Relaxed structures from a DFT study of a regular O atom near the interface of amorphous HfO2 on amorphous In2O3

They can include metastable forms and reference structures, such as a clean host or a free molecule. Learned potentials proposed many of the starting structures, and made any amorphous part.

A reaction's end (HHf40In52O158, charge +1), relaxed in r2SCAN:
251
Lattice="11 0 0 0 11 0 0 0 26.2338" pbc="T T T"
O 10.919 9.503 0.019
Hf 7.751 8.138 0.205
Hf 5.599 5.467 0.322
O 9.543 7.156 0.273
O 5.821 9.477 0.257
O 0.027 4.597 0.387
O 3.92 6.465 0.538
O 1.072 0.844 0.594
In 1.835 5.731 0.59
In 9.859 0.242 0.67
O 7.779 0.879 0.754
H 3.486 10.511 0.898
O 2.753 3.667 1.029
O 2.92 9.743 1.118
In 5.819 0.356 1.402
In 0.76 2.949 1.42
In 4.465 8.235 1.502
O 3.787 1.191 1.587
O 6.502 7.215 1.654
O 8.678 9.345 1.666
O 9.905 2.019 1.915
In 10.736 8.318 1.895
In 7.929 2.923 2.051
O 5.597 4.614 2.11
O 1.592 7.341 2.063
In 2.039 0.21 2.521
O 6.101 2.037 2.629
In 4.188 3.067 2.702
O 1.021 4.825 2.888
O 8.278 4.811 2.941
O 0.201 10.181 3.052
O 5.639 10.144 3.199
O 1.351 2.019 3.304
In 7.524 9.197 3.354
In 6.513 5.947 3.469
O 4.282 7.488 3.457
In 10.146 5.363 3.637
In 2.351 6.468 3.799
O 10.08 7.491 3.771
In 10.249 1.499 3.953
O 8.218 2.088 4.107
O 3.502 4.523 4.175
O 7.198 7.586 4.506
O 2.657 10.575 4.501
In 6.327 0.972 4.582
O 4.34 2.005 4.64
In 1.577 3.652 4.679
O 10.432 3.468 4.777
In 4.224 9.06 4.886
O 7.911 10.498 4.918
In 0.768 9.585 5.041
O 2.238 8.068 5.29
O 6.421 5.008 5.421
In 8.278 3.6 5.594
O 1.265 5.619 5.573
O 10.698 0.48 5.682
O 9.221 5.501 5.683
In 8.967 7.525 5.689
In 4.788 3.722 5.821
In 3.188 0.877 6.144
O 5.082 10.687 6.15
O 6.666 2.384 6.245
O 1.816 2.559 6.434
O 10.354 8.913 6.484
O 4.609 7.918 6.664
In 8.975 10.565 6.675
In 10.755 4.946 7.033
In 2.622 6.742 7.007
O 4.173 5.199 7.236
In 6.01 6.338 7.172
O 7.571 7.899 7.201
O 9.611 3.107 7.42
In 0.323 1.587 7.539
O 4.194 2.338 7.464
O 1.869 10.895 7.606
In 5.982 1.369 7.906
In 5.716 9.325 7.909
O 1.57 5.029 8.132
O 7.386 10.765 8.078
O 10.081 6.483 8.296
O 10.108 0.113 8.399
In 2.958 3.61 8.554
O 7.28 5.134 8.59
O 1.691 7.706 8.584
In 0.363 9.277 8.591
O 4.689 10.946 9.014
In 8.265 7.164 9.097
O 5.934 7.621 9.122
In 8.686 3.481 9.349
O 1.498 2.161 9.36
In 2.647 0.34 9.611
O 6.615 2.372 9.629
In 0.703 6.069 9.717
O 9.552 8.863 9.695
O 10.454 4.352 9.942
In 8.607 10.802 10.004
O 4.039 4.189 10.186
In 6.031 4.478 10.185
O 1.333 9.981 10.449
O 9.322 1.8 10.633
O 6.664 9.992 10.834
In 5.566 0.798 10.891
In 0.347 2.886 11.087
O 7.918 7.298 11.189
In 5.672 7.99 11.178
O 3.588 1.123 11.346
O 7.836 4.26 11.296
O 3.562 7.424 11.253
O 0.453 7.154 11.449
O 1.659 4.734 11.523
O 5.731 5.886 11.743
In 9.684 8.269 11.815
In 1.992 8.599 11.868
In 3.648 5.413 11.964
O 9.028 10.285 12.064
In 8.274 2.582 12.43
O 6.73 1.179 12.516
O 0.956 1.597 12.737
In 7.672 5.853 12.746
O 10.226 3.682 12.864
In 0.223 5.51 12.948
In 3.033 2.238 13.044
O 4.449 3.699 13.115
O 5.829 8.668 13.197
In 7.196 10.245 13.231
In 10.496 0.002 13.315
O 0.205 9.051 13.292
O 9.501 6.79 13.41
O 3.121 9.076 13.555
O 9.27 1.572 14.016
O 7.206 3.504 14.163
O 1.598 3.94 14.223
O 3.977 6.088 14.164
O 3.649 1.018 14.606
Hf 0.122 2.664 14.604
O 6.714 6.033 14.579
O 0.784 6.445 14.741
Hf 4.523 8.099 14.721
O 8.732 9.29 14.677
Hf 5.396 4.331 14.799
In 2.244 10.436 14.826
O 6.893 0.362 15.149
O 0.502 0.554 15.135
Hf 10.441 8.036 15.12
Hf 2.431 5.516 15.522
Hf 7.938 2.22 15.608
O 9.687 3.656 15.645
O 1.2 8.836 15.722
O 3.592 3.863 15.931
O 6.172 8.435 15.855
O 3.861 9.761 16.085
Hf 4.927 0.629 16.19
O 5.901 2.616 16.252
O 9.239 6.55 16.275
O 3.344 7.189 16.338
Hf 7.151 6.843 16.44
Hf 8.078 10.083 16.476
O 9.134 0.843 16.588
O 0.89 2.454 16.608
O 5.699 5.369 16.705
O 10.052 9.396 16.89
Hf 9.403 4.751 17.287
Hf 0.086 0.762 17.389
O 1.739 5.063 17.373
Hf 2.274 8.532 17.381
O 8.044 3.245 17.466
O 6.247 10.723 17.48
O 3.667 1.177 17.63
Hf 2.575 3.126 17.639
O 7.845 8.378 17.764
O 1.533 10.427 17.867
Hf 6.243 3.994 17.992
O 0.662 7.492 18.132
O 7.651 5.624 18.243
O 4.404 3.443 18.556
O 10.61 4.452 18.796
Hf 9.903 8.61 18.778
O 8.481 10.386 18.819
O 10.083 1.556 19.038
O 1.5 1.671 18.958
Hf 6.575 9.676 19.117
O 3.164 9.04 19.215
Hf 2.925 0.156 19.362
Hf 1.219 5.82 19.357
O 5.842 7.838 19.382
O 2.134 3.888 19.639
O 3.165 6.249 19.58
O 9.073 7.173 19.898
O 4.969 10.73 19.909
Hf 0.244 2.923 20.127
O 6.144 4.461 20.082
Hf 7.151 6.393 20.203
O 10.515 9.877 20.216
Hf 8.956 0.589 20.423
Hf 4.098 3.68 20.517
Hf 4.034 7.66 20.511
O 7.224 1.79 20.598
O 0.531 7.383 20.652
O 3.665 1.709 20.803
O 7.196 10.234 21.062
O 0.296 4.888 21.197
O 1.936 10.749 21.218
O 9.598 2.471 21.349
O 8.433 5.12 21.29
Hf 5.643 0.775 21.521
O 5.487 6.629 21.518
Hf 0.844 9.082 21.68
Hf 7.461 3.479 21.836
Hf 9.914 6.505 21.817
O 1.09 2.438 22.008
O 3.201 4.718 21.988
O 7.801 7.583 21.986
O 2.793 8.053 22.047
O 5.388 2.852 22.145
O 9.373 0.092 22.37
O 10.014 8.49 22.609
O 4.282 10.939 22.739
Hf 2.522 1.079 22.788
Hf 8.066 9.536 22.869
Hf 1.333 4.435 23.028
O 6.484 4.765 23.225
O 0.652 6.435 23.224
Hf 10.255 1.767 23.278
Hf 6.508 6.787 23.376
O 6.816 0.306 23.523
O 8.252 2.752 23.511
Hf 4.454 4.4 23.61
O 6.182 8.819 23.656
O 3.016 2.817 23.814
O 1.113 9.017 23.773
O 0.881 0.563 23.866
O 9.212 6.253 23.892
O 10.779 3.622 24.017
O 4.581 6.437 23.984
Hf 2.641 7.305 24.003
O 2.521 5.221 24.516
Hf 5.06 10.302 24.534
Hf 10.481 7.822 24.664
O 8.613 8.995 24.793
O 3.191 0.447 24.914
O 3.474 8.964 24.868
O 9.409 1.092 25.026
Hf 7.481 1.743 25.097
In 9.421 4.715 25.315
O 6.915 6.552 25.433
Hf 1.692 10.161 25.37
O 4.989 3.88 25.511
O 5.534 1.127 25.598
O 1.286 7.364 25.592
In 3.581 2.258 25.885
O 7.853 3.586 26.176

A reaction's end (HHf40In52O158, charge +1), relaxed in r2SCAN:
251
Lattice="11 0 0 0 11 0 0 0 26.2338" pbc="T T T"
O 10.956 9.554 0.036
Hf 5.469 5.553 0.242
Hf 7.761 8.159 0.213
O 5.853 9.618 0.204
O 9.568 7.196 0.266
O 10.98 4.66 0.387
O 1.214 1.015 0.51
O 3.838 6.572 0.545
In 1.79 5.778 0.601
In 9.91 0.241 0.727
O 7.794 0.834 0.793
O 2.647 3.772 1.058
O 2.829 9.723 1.113
In 5.734 0.438 1.381
In 4.375 8.373 1.495
O 3.787 1.347 1.564
In 0.672 3.083 1.559
O 6.42 7.351 1.632
O 8.693 9.328 1.683
O 9.904 2.014 1.919
In 10.73 8.355 1.909
In 7.93 2.948 2.04
O 5.55 4.709 2.041
O 1.513 7.298 2.111
In 2.144 0.218 2.451
O 6.099 2.104 2.616
In 4.189 3.153 2.655
O 0.945 4.819 2.935
O 8.244 4.849 2.936
O 0.189 10.27 2.994
O 5.593 10.207 3.171
O 1.348 1.999 3.322
In 7.457 9.236 3.321
In 6.451 6.005 3.425
O 4.261 7.519 3.455
In 10.1 5.413 3.669
In 2.347 6.482 3.821
O 10.099 7.546 3.812
In 10.252 1.486 3.959
O 8.218 2.097 4.091
O 3.474 4.549 4.159
O 7.186 7.611 4.472
O 2.639 10.585 4.487
In 6.312 1.004 4.558
O 4.328 2.03 4.62
In 1.559 3.649 4.691
O 10.406 3.473 4.792
In 4.19 9.073 4.893
O 7.881 10.51 4.908
In 0.736 9.595 4.991
O 2.207 8.086 5.3
O 6.392 5.034 5.387
In 8.263 3.616 5.574
O 1.26 5.624 5.583
O 10.689 0.48 5.691
O 9.192 5.528 5.691
In 8.937 7.562 5.675
In 4.776 3.735 5.805
In 3.172 0.89 6.125
O 5.064 10.696 6.147
O 6.658 2.403 6.234
O 1.806 2.571 6.448
O 10.341 8.932 6.479
O 4.587 7.923 6.666
In 8.957 10.579 6.665
In 10.738 4.955 7.025
In 2.605 6.753 7.014
O 4.156 5.203 7.228
In 5.995 6.341 7.156
O 7.546 7.909 7.19
O 9.605 3.118 7.429
In 0.311 1.593 7.546
O 4.187 2.345 7.452
O 1.863 10.91 7.613
In 5.972 1.375 7.891
In 5.701 9.333 7.899
O 1.552 5.032 8.137
O 7.374 10.771 8.075
O 10.065 6.481 8.3
O 10.091 0.122 8.397
In 2.949 3.615 8.541
O 7.268 5.143 8.583
O 1.676 7.714 8.591
In 0.356 9.293 8.574
O 4.686 10.954 9.016
In 8.249 7.173 9.086
O 5.928 7.632 9.118
O 1.49 2.169 9.365
In 8.684 3.488 9.351
In 2.642 0.345 9.61
O 6.612 2.374 9.617
In 0.685 6.076 9.712
O 9.547 8.866 9.688
O 10.438 4.366 9.978
In 8.602 10.805 10
O 4.032 4.186 10.178
In 6.023 4.477 10.174
O 1.325 9.986 10.45
O 9.32 1.801 10.636
O 6.661 9.996 10.845
In 5.564 0.808 10.883
In 0.347 2.885 11.088
O 7.914 7.303 11.183
In 5.665 7.992 11.172
O 3.585 1.119 11.35
O 7.824 4.254 11.298
O 3.561 7.421 11.251
O 1.66 4.725 11.533
O 0.455 7.152 11.451
O 5.726 5.886 11.733
In 9.685 8.267 11.805
In 1.993 8.6 11.859
In 3.646 5.406 11.957
O 9.031 10.281 12.063
In 8.277 2.579 12.433
O 6.728 1.183 12.512
O 0.956 1.588 12.738
In 7.668 5.857 12.731
O 10.227 3.672 12.874
In 0.22 5.502 12.941
In 3.036 2.229 13.051
O 4.456 3.689 13.111
O 5.832 8.658 13.197
In 7.193 10.243 13.215
O 0.208 9.045 13.292
In 10.508 10.998 13.301
O 9.502 6.784 13.402
O 3.121 9.054 13.56
O 9.274 1.557 14.018
O 7.209 3.486 14.173
O 1.61 3.915 14.225
O 3.976 6.074 14.162
O 3.662 0.993 14.601
Hf 0.124 2.651 14.604
O 6.713 6.022 14.568
O 0.783 6.418 14.743
Hf 4.532 8.079 14.715
O 8.731 9.262 14.676
Hf 5.402 4.313 14.793
In 2.247 10.415 14.831
O 6.9 0.342 15.141
O 0.507 0.538 15.137
Hf 10.444 8.016 15.11
Hf 2.436 5.495 15.52
Hf 7.943 2.202 15.611
O 9.689 3.641 15.648
O 1.202 8.807 15.722
O 3.598 3.842 15.925
O 6.179 8.416 15.856
O 3.865 9.739 16.094
Hf 4.939 0.608 16.184
O 5.909 2.591 16.258
O 9.247 6.532 16.27
O 3.359 7.163 16.343
Hf 7.163 6.824 16.429
Hf 8.085 10.054 16.465
O 9.134 0.815 16.592
O 0.884 2.444 16.612
O 5.713 5.353 16.698
O 10.055 9.367 16.899
Hf 9.414 4.737 17.289
Hf 0.084 0.746 17.385
O 1.767 5.056 17.386
Hf 2.287 8.505 17.375
O 8.055 3.229 17.469
O 6.274 10.7 17.472
O 3.658 1.171 17.605
Hf 2.585 3.102 17.633
O 7.838 8.357 17.777
O 1.54 10.399 17.851
Hf 6.253 3.981 17.989
O 7.667 5.612 18.238
O 0.687 7.469 18.161
O 4.405 3.452 18.542
O 10.624 4.446 18.804
Hf 9.927 8.598 18.793
O 1.488 1.636 18.948
O 8.499 10.348 18.856
O 10.076 1.534 19.035
Hf 6.594 9.65 19.113
O 3.151 8.957 19.237
Hf 2.899 0.123 19.324
Hf 1.234 5.794 19.377
O 5.857 7.821 19.437
O 2.12 3.853 19.638
O 3.231 6.105 19.679
O 4.94 10.732 19.782
O 9.123 7.129 19.895
Hf 0.246 2.898 20.124
O 6.149 4.472 20.061
Hf 7.18 6.373 20.205
O 10.56 9.853 20.231
Hf 8.949 0.585 20.438
Hf 4.081 3.78 20.496
Hf 4.061 7.594 20.544
O 7.23 1.81 20.585
O 3.676 1.735 20.711
O 0.59 7.353 20.699
O 7.133 10.275 21.08
O 0.299 4.873 21.211
O 2.012 10.71 21.219
Hf 5.54 0.849 21.324
O 9.623 2.446 21.344
O 8.423 5.106 21.334
O 5.513 6.553 21.569
Hf 0.892 9.059 21.711
Hf 9.928 6.501 21.835
Hf 7.459 3.46 21.869
O 1.117 2.413 21.999
O 7.824 7.575 21.962
O 5.349 2.881 22.103
O 3.187 4.696 22.055
O 2.85 7.995 22.088
O 9.363 0.078 22.372
O 10.05 8.49 22.624
O 4.42 0.002 22.712
Hf 2.548 1.032 22.791
Hf 8.059 9.526 22.883
Hf 1.32 4.42 23.05
Hf 10.33 1.725 23.264
O 6.508 4.674 23.309
O 0.611 6.405 23.289
Hf 6.603 6.706 23.397
O 8.277 2.66 23.485
O 6.158 8.728 23.622
Hf 4.451 4.317 23.659
O 6.972 0.132 23.821
O 0.927 0.533 23.817
O 1.196 8.988 23.792
O 2.935 2.791 23.875
O 9.144 6.266 23.876
O 10.767 3.597 24.02
Hf 2.691 7.26 24.035
O 4.665 6.32 24.12
O 2.503 5.21 24.546
Hf 5.125 10.249 24.519
Hf 10.503 7.853 24.666
O 8.63 8.967 24.78
O 3.259 0.368 24.859
O 3.592 8.875 24.874
O 9.571 1.081 25.068
Hf 7.658 1.655 25.116
In 9.401 4.729 25.299
O 6.953 6.532 25.474
Hf 1.859 10.014 25.516
O 5.584 1.391 25.587
H 5.325 2.373 25.624
O 4.894 3.827 25.588
O 1.335 7.447 25.617
In 2.974 2.166 25.95
O 7.918 3.525 26.161

A reaction's end (HHf40In52O158, charge +1), relaxed in r2SCAN:
251
Lattice="11 0 0 0 11 0 0 0 26.2338" pbc="T T T"
O 10.915 9.502 0.018
Hf 5.37 5.679 0.234
Hf 7.715 8.19 0.195
O 5.826 9.532 0.223
O 9.515 7.199 0.278
O 1.094 0.877 0.538
O 10.893 4.569 0.45
O 3.695 6.652 0.456
In 9.825 0.205 0.581
O 7.754 0.837 0.694
In 1.682 5.735 0.686
H 5.859 2.962 0.98
O 2.656 3.723 0.981
O 2.766 9.727 1.124
In 5.749 0.407 1.322
In 0.731 2.898 1.399
In 4.305 8.389 1.454
O 3.786 1.32 1.626
O 6.402 7.377 1.659
O 8.681 9.379 1.655
O 6.022 2.537 1.843
O 9.917 1.919 1.875
In 8.094 2.98 1.93
In 10.685 8.385 1.914
O 5.265 4.928 2.089
O 1.44 7.305 2.164
In 2.112 0.194 2.454
In 4.04 3.217 2.663
O 0.958 4.804 2.894
O 8.181 4.824 2.957
O 0.17 10.245 3.118
O 5.752 10.374 3.174
O 1.348 1.985 3.287
In 7.499 9.19 3.312
In 6.416 6.026 3.417
O 4.195 7.588 3.438
In 10.086 5.403 3.584
O 9.904 7.511 3.723
In 2.305 6.472 3.848
In 10.158 1.321 3.882
O 7.996 2.018 3.871
O 3.384 4.52 4.24
O 4.537 2.049 4.49
O 7.069 7.636 4.528
O 2.683 10.579 4.505
O 10.252 3.357 4.592
In 6.366 0.856 4.692
In 1.415 3.62 4.667
O 8.026 10.447 4.909
In 4.178 9.027 4.956
In 0.788 9.646 5.097
In 8.246 3.595 5.429
O 6.403 5.008 5.378
O 2.201 8.056 5.357
O 1.154 5.596 5.57
In 8.908 7.538 5.648
O 10.673 0.506 5.706
O 9.215 5.496 5.658
In 4.78 3.738 5.765
In 3.211 0.903 6.094
O 5.092 10.674 6.135
O 6.782 2.333 6.258
O 1.828 2.55 6.394
O 10.36 8.882 6.489
O 4.6 7.917 6.724
In 8.998 10.533 6.717
In 2.6 6.717 7.04
In 10.699 4.985 7.088
O 4.172 5.194 7.216
In 6.015 6.322 7.173
O 7.572 7.88 7.212
O 4.231 2.35 7.382
O 9.659 3.106 7.396
In 0.331 1.59 7.539
O 1.892 10.899 7.561
In 6.008 1.386 7.917
In 5.731 9.312 7.962
O 1.577 5.023 8.127
O 7.39 10.755 8.081
O 10.139 0.093 8.424
O 10.097 6.508 8.364
In 2.983 3.605 8.523
O 7.291 5.121 8.586
O 1.708 7.69 8.627
In 0.348 9.23 8.613
O 4.697 10.963 8.989
In 8.26 7.153 9.123
O 5.952 7.589 9.146
O 1.532 2.156 9.341
In 8.701 3.457 9.325
In 2.649 0.319 9.586
O 6.624 2.365 9.642
O 9.541 8.855 9.719
In 0.742 6.037 9.757
O 10.479 4.318 9.91
In 8.616 10.791 10.023
O 4.055 4.18 10.164
In 6.05 4.471 10.193
O 1.348 9.963 10.444
O 9.333 1.786 10.626
O 6.665 9.972 10.796
In 5.572 0.772 10.895
In 0.363 2.873 11.084
O 7.923 7.283 11.218
In 5.688 7.967 11.204
O 3.594 1.092 11.334
O 7.864 4.249 11.285
O 3.577 7.405 11.266
O 1.668 4.732 11.512
O 0.464 7.146 11.47
O 5.746 5.859 11.76
In 9.691 8.254 11.841
In 2.007 8.59 11.878
In 3.662 5.392 11.971
O 9.033 10.272 12.082
In 8.29 2.57 12.426
O 6.752 1.156 12.506
O 0.975 1.59 12.734
In 7.697 5.821 12.763
O 10.243 3.674 12.854
In 3.056 2.203 13.04
In 0.244 5.499 12.974
O 4.454 3.679 13.114
O 5.843 8.673 13.203
O 0.224 9.044 13.305
In 7.216 10.237 13.265
In 10.509 10.989 13.331
O 9.518 6.773 13.427
O 3.136 9.06 13.564
O 9.292 1.569 14.014
O 7.222 3.494 14.154
O 1.603 3.95 14.223
O 3.997 6.074 14.172
O 3.675 0.995 14.603
Hf 0.142 2.658 14.608
O 6.731 6.021 14.586
Hf 4.54 8.088 14.736
O 8.76 9.286 14.692
Hf 5.409 4.32 14.804
O 0.805 6.443 14.76
In 2.265 10.418 14.845
O 0.529 0.548 15.135
Hf 10.466 8.03 15.145
O 6.922 0.358 15.156
Hf 2.451 5.509 15.538
Hf 7.961 2.216 15.612
O 9.705 3.653 15.644
O 1.225 8.824 15.746
O 3.609 3.851 15.929
O 6.194 8.424 15.854
O 3.887 9.749 16.097
Hf 4.949 0.623 16.2
O 5.924 2.611 16.251
O 9.259 6.543 16.283
O 3.37 7.182 16.348
Hf 7.173 6.834 16.448
Hf 8.105 10.079 16.496
O 9.164 0.838 16.585
O 0.915 2.453 16.604
O 5.719 5.357 16.709
O 10.074 9.379 16.907
Hf 9.423 4.745 17.295
Hf 0.119 0.758 17.393
O 1.778 5.064 17.391
Hf 2.306 8.52 17.411
O 8.065 3.237 17.469
O 6.272 10.715 17.479
O 3.687 1.173 17.628
Hf 2.6 3.119 17.652
O 7.85 8.364 17.776
O 1.563 10.414 17.876
Hf 6.266 3.989 18.003
O 0.692 7.488 18.16
O 7.671 5.616 18.252
O 4.427 3.442 18.561
O 10.64 4.447 18.792
Hf 9.938 8.61 18.808
O 8.502 10.374 18.813
O 10.111 1.545 19.027
O 1.525 1.665 18.953
Hf 6.59 9.66 19.119
O 3.186 9.014 19.251
Hf 2.947 0.141 19.376
Hf 1.244 5.821 19.385
O 5.853 7.827 19.429
O 2.159 3.881 19.649
O 3.192 6.236 19.628
O 9.11 7.152 19.896
O 4.988 10.73 19.884
Hf 0.27 2.917 20.122
O 6.162 4.464 20.091
Hf 7.173 6.393 20.219
O 10.532 9.87 20.247
Hf 8.971 0.586 20.411
Hf 4.117 3.672 20.529
O 7.235 1.784 20.577
Hf 4.054 7.641 20.579
O 0.568 7.395 20.694
O 3.686 1.698 20.792
O 7.203 10.226 21.047
O 0.319 4.899 21.188
O 1.962 10.724 21.217
O 9.62 2.47 21.322
O 8.446 5.125 21.316
Hf 5.648 0.764 21.511
O 5.517 6.613 21.585
Hf 7.474 3.466 21.818
Hf 9.928 6.52 21.833
Hf 0.884 9.075 21.751
O 1.122 2.449 21.996
O 3.248 4.71 22.012
O 7.833 7.595 21.967
O 5.405 2.832 22.148
O 2.824 7.999 22.133
O 9.361 0.1 22.353
O 10.039 8.51 22.643
O 4.292 10.894 22.703
Hf 2.522 1.05 22.801
Hf 8.071 9.539 22.861
Hf 1.347 4.442 23.022
Hf 10.285 1.756 23.25
O 6.51 4.722 23.254
O 0.591 6.405 23.271
Hf 6.613 6.742 23.41
O 6.82 0.28 23.492
O 8.268 2.727 23.471
Hf 4.481 4.362 23.641
O 6.206 8.777 23.665
O 0.866 0.548 23.805
O 3.032 2.803 23.828
O 9.108 6.294 23.88
O 1.174 8.985 23.853
O 10.794 3.621 24.008
Hf 2.666 7.281 24.113
O 4.679 6.366 24.159
O 2.533 5.209 24.495
Hf 5.064 10.285 24.516
Hf 10.474 7.862 24.693
O 3.183 0.426 24.848
O 8.612 9.046 24.799
O 3.539 8.928 24.931
O 9.415 1.071 24.976
Hf 7.487 1.706 25.039
In 9.406 4.722 25.243
O 5.502 1.16 25.518
O 6.927 6.558 25.49
Hf 1.799 10.12 25.527
O 4.963 3.908 25.605
O 1.238 7.321 25.633
In 3.508 2.234 25.881
O 7.928 3.52 26.095

A reaction's end (HHf40In52O158, charge +1), relaxed in HSE06:
251
Lattice="11 0 0 0 11 0 0 0 26.2338" pbc="T T T"
O 10.951 9.557 0.062
Hf 7.777 8.122 0.239
O 5.793 9.62 0.235
Hf 5.462 5.58 0.269
O 9.569 7.194 0.298
O 10.998 4.615 0.375
O 1.218 1.036 0.52
O 3.811 6.57 0.545
In 1.777 5.753 0.611
In 9.898 0.233 0.729
O 7.794 0.81 0.792
O 2.649 3.757 1.065
O 2.794 9.731 1.115
In 5.732 0.448 1.392
In 4.331 8.376 1.467
O 3.788 1.35 1.59
In 0.676 3.057 1.565
O 6.394 7.3 1.602
O 8.675 9.314 1.709
O 9.906 1.979 1.946
In 10.736 8.352 1.928
In 7.95 2.939 2.04
O 5.546 4.724 2.065
O 1.488 7.253 2.114
In 2.133 0.219 2.46
O 6.118 2.119 2.606
In 4.204 3.165 2.655
O 0.927 4.785 2.935
O 8.281 4.848 2.888
O 0.22 10.227 3.015
O 5.634 10.281 3.206
O 1.331 1.991 3.336
In 6.534 5.988 3.407
O 4.205 7.621 3.435
In 7.463 9.294 3.351
In 10.11 5.402 3.669
In 2.349 6.509 3.825
O 10.105 7.513 3.807
In 10.25 1.533 3.997
O 8.225 2.151 4.113
O 3.466 4.569 4.149
O 7.22 7.622 4.426
O 2.636 10.617 4.511
In 6.319 1.044 4.56
O 4.347 2.075 4.626
In 1.573 3.659 4.683
O 10.425 3.493 4.842
In 4.167 9.111 4.908
O 7.887 10.557 4.927
In 0.743 9.624 5.009
O 2.197 8.105 5.312
O 6.398 5.058 5.386
In 8.265 3.629 5.62
O 1.281 5.633 5.578
O 10.681 0.495 5.699
O 9.191 5.531 5.681
In 8.947 7.561 5.655
In 4.777 3.778 5.799
In 3.183 0.928 6.129
O 6.66 2.424 6.245
O 5.047 10.728 6.155
O 1.801 2.574 6.434
O 10.329 8.947 6.461
O 4.593 7.965 6.667
In 8.961 10.585 6.675
In 10.75 4.962 6.995
In 2.598 6.773 7.008
O 4.155 5.252 7.205
In 5.99 6.378 7.156
O 7.558 7.893 7.167
O 4.191 2.396 7.447
O 9.616 3.147 7.459
In 0.322 1.604 7.55
O 1.871 10.946 7.629
In 5.969 1.409 7.896
In 5.691 9.376 7.898
O 1.542 5.037 8.137
O 7.372 10.794 8.066
O 10.042 6.444 8.295
O 10.098 0.135 8.396
In 2.948 3.641 8.546
O 7.256 5.163 8.596
O 1.637 7.718 8.561
In 0.373 9.331 8.585
O 4.689 10.993 9.011
In 8.252 7.194 9.066
O 5.942 7.687 9.104
O 1.497 2.192 9.37
In 8.703 3.521 9.375
In 2.655 0.38 9.619
O 6.603 2.389 9.621
In 0.654 6.091 9.688
O 9.562 8.88 9.676
O 10.438 4.389 10.036
In 8.604 10.813 10.001
O 4.042 4.233 10.152
In 6.032 4.481 10.174
O 1.374 9.988 10.436
O 9.314 1.815 10.632
O 6.668 10.017 10.823
In 5.579 0.821 10.883
In 0.363 2.902 11.102
O 7.931 7.315 11.159
In 5.671 8.005 11.158
O 3.609 1.149 11.344
O 7.817 4.253 11.316
O 3.575 7.432 11.258
O 0.465 7.16 11.43
O 1.675 4.731 11.556
O 5.736 5.905 11.71
In 9.697 8.272 11.789
In 2.001 8.598 11.848
In 3.657 5.417 11.945
O 9.038 10.277 12.059
In 8.285 2.58 12.439
O 6.753 1.171 12.499
O 0.966 1.591 12.727
In 7.67 5.883 12.704
O 10.24 3.675 12.885
In 0.223 5.506 12.924
In 3.048 2.228 13.059
O 4.448 3.698 13.1
O 5.826 8.68 13.175
In 7.2 10.243 13.209
In 10.513 0 13.295
O 0.2 9.051 13.277
O 9.51 6.786 13.37
O 3.106 9.07 13.545
O 9.284 1.55 14.012
O 7.199 3.441 14.178
O 1.62 3.9 14.236
O 3.981 6.076 14.153
O 6.741 5.984 14.545
O 3.662 0.988 14.6
Hf 0.129 2.648 14.598
O 0.784 6.41 14.723
Hf 4.515 8.083 14.697
O 8.727 9.243 14.674
Hf 5.413 4.303 14.78
In 2.249 10.415 14.83
O 6.906 0.326 15.14
O 0.518 0.536 15.122
Hf 10.442 8.007 15.094
Hf 2.44 5.485 15.506
Hf 7.949 2.184 15.614
O 9.686 3.614 15.658
O 1.192 8.811 15.711
O 6.163 8.381 15.828
O 3.612 3.845 15.923
O 3.86 9.736 16.08
Hf 4.943 0.599 16.183
O 5.914 2.571 16.267
O 9.244 6.509 16.259
O 3.341 7.17 16.318
Hf 7.164 6.808 16.41
Hf 8.091 10.037 16.461
O 9.143 0.793 16.591
O 0.891 2.435 16.608
O 5.728 5.336 16.674
O 10.042 9.328 16.901
Hf 9.407 4.721 17.288
Hf 0.089 0.748 17.384
O 1.776 5.047 17.376
Hf 2.274 8.502 17.363
O 8.049 3.218 17.469
O 6.277 10.679 17.463
O 3.657 1.156 17.601
Hf 2.591 3.097 17.624
O 7.818 8.345 17.764
O 1.53 10.391 17.855
Hf 6.249 3.971 17.979
O 7.658 5.6 18.231
O 0.686 7.458 18.157
O 4.407 3.438 18.544
O 10.628 4.432 18.794
Hf 9.924 8.584 18.802
O 1.495 1.631 18.94
O 8.501 10.322 18.862
O 10.086 1.512 19.038
Hf 6.595 9.636 19.107
O 3.153 8.953 19.218
Hf 2.898 0.114 19.323
Hf 1.232 5.782 19.366
O 5.854 7.815 19.45
O 2.123 3.845 19.629
O 3.217 6.11 19.678
O 4.943 10.718 19.781
O 9.092 7.133 19.905
Hf 0.252 2.884 20.12
O 6.146 4.458 20.056
Hf 7.169 6.358 20.213
O 10.553 9.842 20.242
Hf 8.958 0.559 20.448
Hf 4.082 3.763 20.497
Hf 4.048 7.596 20.539
O 7.238 1.794 20.607
O 3.679 1.716 20.71
O 0.556 7.346 20.683
O 7.134 10.261 21.084
O 0.297 4.856 21.199
O 2.012 10.691 21.224
Hf 5.543 0.834 21.317
O 9.649 2.4 21.347
O 8.419 5.088 21.332
O 5.494 6.548 21.558
Hf 0.881 9.041 21.719
Hf 9.922 6.485 21.838
Hf 7.438 3.454 21.88
O 1.132 2.403 21.997
O 7.814 7.541 21.997
O 5.345 2.866 22.095
O 3.187 4.667 22.052
O 2.828 7.994 22.079
O 9.353 0.051 22.386
O 10.038 8.463 22.632
O 4.431 0.014 22.724
Hf 2.557 1.028 22.787
Hf 8.046 9.506 22.899
Hf 1.323 4.406 23.033
Hf 10.333 1.7 23.264
O 6.483 4.674 23.297
O 0.645 6.402 23.25
Hf 6.542 6.71 23.399
O 8.27 2.637 23.481
O 6.13 8.729 23.61
Hf 4.432 4.308 23.679
O 0.939 0.516 23.813
O 1.17 8.968 23.807
O 6.971 0.099 23.866
O 2.943 2.773 23.893
O 9.216 6.224 23.908
O 10.774 3.571 24.001
Hf 2.656 7.247 24.032
O 4.629 6.322 24.109
O 2.498 5.191 24.529
Hf 5.109 10.236 24.533
Hf 10.492 7.821 24.673
O 8.613 8.921 24.789
O 3.262 0.366 24.872
O 3.556 8.875 24.872
O 9.579 1.073 25.073
Hf 7.661 1.636 25.124
In 9.432 4.668 25.289
O 6.936 6.531 25.456
Hf 1.842 10.025 25.51
O 5.588 1.416 25.607
H 5.341 2.395 25.645
O 4.91 3.851 25.602
O 1.306 7.399 25.616
In 2.98 2.153 25.967
O 7.958 3.493 26.168
